Relaxed structures from a DFT study of NiO(dmap) adsorbed on Ni(111)

They can include metastable forms and reference structures, such as a clean host or a free molecule. Learned potentials proposed many of the starting structures, and made any amorphous part.

A slab (C5H12NNi65O2, net moment 40 μB), relaxed in rev-vdW-DF2 with the first 32 atoms held:
85
Lattice="9.8909 0 0 -4.9455 8.5658 0 0 0 25" pbc="T T F"
Ni 0 0 6
Ni 2.473 0 6
Ni 4.946 0 6
Ni 7.418 0 6
Ni -1.236 2.141 6
Ni 1.236 2.141 6
Ni 3.709 2.141 6
Ni 6.182 2.141 6
Ni -2.473 4.283 6
Ni 0 4.283 6
Ni 2.473 4.283 6
Ni 4.946 4.283 6
Ni -3.709 6.424 6
Ni -1.236 6.424 6
Ni 1.236 6.424 6
Ni 3.709 6.424 6
Ni 0 1.428 8.019
Ni 2.473 1.428 8.019
Ni 4.946 1.428 8.019
Ni 7.418 1.428 8.019
Ni -1.236 3.569 8.019
Ni 1.236 3.569 8.019
Ni 3.709 3.569 8.019
Ni 6.182 3.569 8.019
Ni -2.473 5.71 8.019
Ni 0 5.71 8.019
Ni 2.473 5.71 8.019
Ni 4.946 5.71 8.019
Ni -3.709 7.852 8.019
Ni -1.236 7.852 8.019
Ni 1.236 7.852 8.019
Ni 3.709 7.852 8.019
Ni 1.238 0.712 10.023
Ni 3.715 0.712 10.023
Ni 6.189 0.704 10.018
Ni 7.425 2.84 10.011
Ni 0 2.856 10.048
Ni 2.479 2.856 10.026
Ni 4.954 2.861 10.024
Ni -1.232 4.991 10.015
Ni 3.712 4.999 10.025
Ni -0.001 7.131 10.024
Ni 2.483 7.137 10.022
Ni 8.662 0.732 10.062
Ni 1.228 4.986 10.051
Ni 6.185 5.014 10.062
Ni -2.481 7.13 10.053
Ni 4.965 7.13 10.062
Ni 0.005 0.013 12.021
Ni 2.496 0.026 12.008
Ni 1.285 2.127 12.017
Ni 3.719 2.141 12.033
Ni 6.147 2.095 12.004
Ni 7.367 4.217 11.97
Ni 2.488 4.282 12.027
Ni 4.926 4.273 12.019
Ni 1.259 6.437 12.016
Ni 3.701 6.424 12.026
Ni -1.206 6.455 12.01
Ni 0.009 8.56 12.02
Ni 2.475 8.559 12.029
Ni 8.667 2.109 12.146
Ni 0.054 4.302 12.11
Ni -3.715 6.466 12.231
O -1.247 3.705 13.32
Ni -2.097 5.22 13.97
O -3.494 6.428 14.181
H 0.108 0.155 14.644
H -2.422 8.178 14.574
H -0.292 7.491 14.815
H 0.642 5.993 15.013
C -3.127 7.482 15.08
C -0.102 6.646 15.49
C -4.359 8.251 15.52
N -1.351 5.885 15.718
H 4.802 7.574 15.99
H 0.854 0.484 16.228
H -0.315 4.115 16.186
C -2.428 6.776 16.241
H 0.294 7.023 16.453
C -1.084 4.758 16.632
H -3.17 6.139 16.747
H -2.002 4.172 16.768
H -2.011 7.491 16.975
H -0.731 5.123 17.615

A slab (C5H12NNi65O2, net moment 39.2 μB), relaxed in rev-vdW-DF2 with the first 32 atoms held:
85
Lattice="9.8909 0 0 -4.9455 8.5658 0 0 0 25" pbc="T T F"
Ni 0 0 6
Ni 2.473 0 6
Ni 4.946 0 6
Ni 7.418 0 6
Ni -1.236 2.141 6
Ni 1.236 2.141 6
Ni 3.709 2.141 6
Ni 6.182 2.141 6
Ni -2.473 4.283 6
Ni 0 4.283 6
Ni 2.473 4.283 6
Ni 4.946 4.283 6
Ni -3.709 6.424 6
Ni -1.236 6.424 6
Ni 1.236 6.424 6
Ni 3.709 6.424 6
Ni 0 1.428 8.019
Ni 2.473 1.428 8.019
Ni 4.946 1.428 8.019
Ni 7.418 1.428 8.019
Ni -1.236 3.569 8.019
Ni 1.236 3.569 8.019
Ni 3.709 3.569 8.019
Ni 6.182 3.569 8.019
Ni -2.473 5.71 8.019
Ni 0 5.71 8.019
Ni 2.473 5.71 8.019
Ni 4.946 5.71 8.019
Ni -3.709 7.852 8.019
Ni -1.236 7.852 8.019
Ni 1.236 7.852 8.019
Ni 3.709 7.852 8.019
Ni 1.244 0.713 10.021
Ni 3.714 0.706 10.04
Ni 6.169 0.716 10.018
Ni 8.681 0.729 9.982
Ni 0.003 2.861 10.022
Ni 2.483 2.856 10.021
Ni -1.244 4.989 10.031
Ni 1.232 5.004 10.028
Ni 6.179 4.989 10.034
Ni -2.482 7.133 10.028
Ni -0.006 7.15 10.042
Ni 2.481 7.123 10.018
Ni 4.957 2.846 10.065
Ni 7.397 2.835 10.071
Ni 3.712 5.007 10.07
Ni 4.924 7.123 10.072
Ni 7.513 0.024 11.879
Ni 0.028 0.015 12.013
Ni 1.234 2.144 12.028
Ni -1.202 2.153 12.02
Ni 3.663 2.159 12.024
Ni -0.009 4.282 12.028
Ni 2.453 4.265 12.014
Ni 4.952 4.276 12.039
Ni 7.408 4.263 12.041
Ni -1.258 6.407 12.019
Ni 1.213 6.41 12.01
Ni 6.182 6.408 12.036
Ni -2.498 8.553 12.021
Ni -0.042 8.547 12.112
Ni 6.205 2.087 12.23
Ni 3.689 6.416 12.238
O 5.584 0.902 13.567
Ni 1.75 8.056 13.895
O 3.138 6.798 14.093
H 4.515 4.546 14.685
H 2.102 5.095 14.704
H 0.012 5.85 14.923
C 2.833 5.829 15.107
H -0.912 7.356 15.115
C 4.09 5.096 15.54
C -0.151 6.716 15.579
N 1.103 7.485 15.732
H 4.847 5.809 15.902
H 5.045 0.72 16.135
C 2.205 6.628 16.247
H 3.864 4.368 16.335
C 5.813 0.088 16.599
H -0.508 6.367 16.568
H 6.74 0.669 16.687
H 2.978 7.295 16.662
H 1.835 5.969 17.056
H 0.535 8.336 17.605

A slab (C5H12NNi65O2, net moment 39.8 μB), relaxed in rev-vdW-DF2 with the first 32 atoms held:
85
Lattice="9.8909 0 0 -4.9455 8.5658 0 0 0 25" pbc="T T F"
Ni 0 0 6
Ni 2.473 0 6
Ni 4.946 0 6
Ni 7.418 0 6
Ni -1.236 2.141 6
Ni 1.236 2.141 6
Ni 3.709 2.141 6
Ni 6.182 2.141 6
Ni -2.473 4.283 6
Ni 0 4.283 6
Ni 2.473 4.283 6
Ni 4.946 4.283 6
Ni -3.709 6.424 6
Ni -1.236 6.424 6
Ni 1.236 6.424 6
Ni 3.709 6.424 6
Ni 0 1.428 8.019
Ni 2.473 1.428 8.019
Ni 4.946 1.428 8.019
Ni 7.418 1.428 8.019
Ni -1.236 3.569 8.019
Ni 1.236 3.569 8.019
Ni 3.709 3.569 8.019
Ni 6.182 3.569 8.019
Ni -2.473 5.71 8.019
Ni 0 5.71 8.019
Ni 2.473 5.71 8.019
Ni 4.946 5.71 8.019
Ni -3.709 7.852 8.019
Ni -1.236 7.852 8.019
Ni 1.236 7.852 8.019
Ni 3.709 7.852 8.019
Ni 1.247 0.711 10.021
Ni 8.657 0.712 10.031
Ni -0.005 2.859 10.018
Ni 2.464 2.861 10.002
Ni 4.953 2.856 10.012
Ni 7.419 2.854 10.024
Ni -1.231 4.998 10.024
Ni -2.468 7.13 10.023
Ni 2.476 7.135 10.028
Ni 4.953 7.133 10.028
Ni 3.732 0.697 10.051
Ni 6.179 0.707 10.055
Ni 1.257 4.987 10.063
Ni 3.715 4.987 10.053
Ni 6.173 4.984 10.057
Ni 0.008 7.151 10.06
Ni 3.629 2.13 11.932
Ni -1.235 2.143 12.027
Ni 1.181 2.127 11.996
Ni 6.224 2.147 12.021
Ni -2.444 4.286 12.028
Ni -0.002 4.282 12.031
Ni -3.696 6.428 12.03
Ni -1.238 6.414 12.023
Ni 1.249 6.411 12.024
Ni 3.724 6.458 12.019
Ni -2.485 8.546 12.013
Ni -4.933 8.562 12.033
Ni 2.511 8.561 12.026
Ni 2.452 4.293 12.146
Ni 4.998 4.3 12.129
Ni 0.025 8.542 12.209
O 3.821 3.486 13.328
Ni 4.714 1.968 13.943
O 5.377 0.243 14.131
H 0.653 6.211 14.745
H -1.246 7.795 14.851
H 2.227 0.843 15.042
H 2.089 2.607 15.206
C -0.243 8.117 15.199
C 0.563 6.896 15.604
C 2.485 1.699 15.679
N 3.954 1.822 15.805
H 1.576 7.192 15.918
H 3.866 3.889 16.166
C 4.567 0.57 16.327
H 0.069 6.353 16.425
C 4.29 2.991 16.635
H 5.577 0.821 16.687
H 2.026 1.566 16.678
H 5.381 3.1 16.69
H 3.975 0.173 17.175
H 3.88 2.882 17.657

A slab (C5H12NNi65O2, net moment 39.9 μB), relaxed in rev-vdW-DF2 with the first 32 atoms held:
85
Lattice="9.8909 0 0 -4.9455 8.5658 0 0 0 25" pbc="T T F"
Ni 0 0 6
Ni 2.473 0 6
Ni 4.946 0 6
Ni 7.418 0 6
Ni -1.236 2.141 6
Ni 1.236 2.141 6
Ni 3.709 2.141 6
Ni 6.182 2.141 6
Ni -2.473 4.283 6
Ni 0 4.283 6
Ni 2.473 4.283 6
Ni 4.946 4.283 6
Ni -3.709 6.424 6
Ni -1.236 6.424 6
Ni 1.236 6.424 6
Ni 3.709 6.424 6
Ni 0 1.428 8.019
Ni 2.473 1.428 8.019
Ni 4.946 1.428 8.019
Ni 7.418 1.428 8.019
Ni -1.236 3.569 8.019
Ni 1.236 3.569 8.019
Ni 3.709 3.569 8.019
Ni 6.182 3.569 8.019
Ni -2.473 5.71 8.019
Ni 0 5.71 8.019
Ni 2.473 5.71 8.019
Ni 4.946 5.71 8.019
Ni -3.709 7.852 8.019
Ni -1.236 7.852 8.019
Ni 1.236 7.852 8.019
Ni 3.709 7.852 8.019
Ni 3.713 0.71 10.028
Ni 6.186 0.708 10.032
Ni 8.66 0.701 10.019
Ni 0.005 2.838 10.004
Ni 4.951 2.856 10.028
Ni 7.425 2.859 10.021
Ni 1.245 4.995 10.012
Ni 6.181 4.999 10.022
Ni 2.476 7.13 10.024
Ni 4.953 7.136 10.024
Ni 1.244 0.73 10.063
Ni 2.473 2.856 10.053
Ni -1.236 5.017 10.051
Ni 3.7 4.985 10.057
Ni -2.454 7.131 10.061
Ni -0.003 7.13 10.055
Ni -0.045 4.209 11.932
Ni 2.473 0.009 12.024
Ni 4.965 0.022 12.026
Ni 3.755 2.127 12.02
Ni 6.191 2.142 12.034
Ni 8.618 2.094 11.997
Ni 4.962 4.281 12.03
Ni 7.4 4.274 12.012
Ni 1.269 6.446 12.022
Ni 3.73 6.436 12.028
Ni 6.175 6.42 12.023
Ni 2.48 8.555 12.028
Ni 4.947 8.556 12.032
Ni 1.242 2.11 12.149
Ni 2.522 4.305 12.129
Ni -1.242 6.448 12.21
O 1.226 3.697 13.328
Ni 0.361 5.232 13.943
O -0.807 6.663 14.135
H -2.955 8.139 14.752
H -2.518 5.705 14.852
H -1.844 3.625 15.043
H -0.379 2.633 15.203
C -1.742 6.416 15.201
C -2.404 7.72 15.609
C -0.971 3.425 15.679
N -0.139 4.641 15.804
H -1.645 8.454 15.924
H 1.616 3.544 16.161
C -0.924 5.792 16.329
H -3.12 7.559 16.431
C 1.046 4.355 16.631
H -1.312 3.091 16.678
H 1.679 5.25 16.686
H -0.206 6.545 16.69
H -1.56 5.472 17.176
H 0.75 4.052 17.654

A slab (C5H12NNi65O2, net moment 39.9 μB), relaxed in rev-vdW-DF2 with the first 32 atoms held:
85
Lattice="9.8909 0 0 -4.9455 8.5658 0 0 0 25" pbc="T T F"
Ni 0 0 6
Ni 2.473 0 6
Ni 4.946 0 6
Ni 7.418 0 6
Ni -1.236 2.141 6
Ni 1.236 2.141 6
Ni 3.709 2.141 6
Ni 6.182 2.141 6
Ni -2.473 4.283 6
Ni 0 4.283 6
Ni 2.473 4.283 6
Ni 4.946 4.283 6
Ni -3.709 6.424 6
Ni -1.236 6.424 6
Ni 1.236 6.424 6
Ni 3.709 6.424 6
Ni 0 1.428 8.019
Ni 2.473 1.428 8.019
Ni 4.946 1.428 8.019
Ni 7.418 1.428 8.019
Ni -1.236 3.569 8.019
Ni 1.236 3.569 8.019
Ni 3.709 3.569 8.019
Ni 6.182 3.569 8.019
Ni -2.473 5.71 8.019
Ni 0 5.71 8.019
Ni 2.473 5.71 8.019
Ni 4.946 5.71 8.019
Ni -3.709 7.852 8.019
Ni -1.236 7.852 8.019
Ni 1.236 7.852 8.019
Ni 3.709 7.852 8.019
Ni 6.193 0.717 10.018
Ni 8.668 0.717 10.026
Ni 2.473 2.849 10.031
Ni 4.944 2.845 10.029
Ni 7.422 2.861 10.044
Ni -1.235 4.978 10.022
Ni 3.708 4.988 10.032
Ni -2.481 7.143 10.016
Ni 0.029 7.147 9.977
Ni 2.487 7.133 10.02
Ni 4.955 7.127 10.03
Ni 1.254 0.702 10.071
Ni 3.692 0.695 10.069
Ni 0.006 2.861 10.061
Ni 1.218 4.98 10.064
Ni 6.193 4.98 10.051
Ni -1.153 6.499 11.872
Ni 4.988 0.016 12.007
Ni 1.248 2.139 12.035
Ni 3.706 2.141 12.032
Ni 6.167 2.123 12.023
Ni 8.657 2.092 12.026
Ni 2.461 4.276 12.037
Ni 4.926 4.267 12.03
Ni 1.271 6.437 12.006
Ni 3.711 6.412 12.028
Ni 6.171 6.4 12.022
Ni 2.481 8.557 12.026
Ni 4.931 8.552 12.022
Ni 7.384 4.262 12.129
Ni -0.017 4.307 12.205
Ni -2.475 8.538 12.225
O -1.356 4.345 13.565
Ni -1.978 6.021 13.915
O -2.541 7.835 14.081
H 2.3 1.883 14.72
H 4.127 0.219 14.776
H 0.594 7.127 14.923
H 0.69 5.363 15.121
C -1.829 8.498 15.138
C 2.371 1.184 15.569
C 0.325 6.29 15.582
N -1.144 6.208 15.737
H 1.35 0.93 15.893
H -1.109 4.143 16.121
C -1.711 7.478 16.263
H 2.9 1.694 16.39
C -1.491 5.058 16.592
H 0.803 6.431 16.57
H -2.723 7.259 16.638
H -2.583 4.983 16.678
H -1.095 7.856 17.101
H -1.049 5.174 17.599
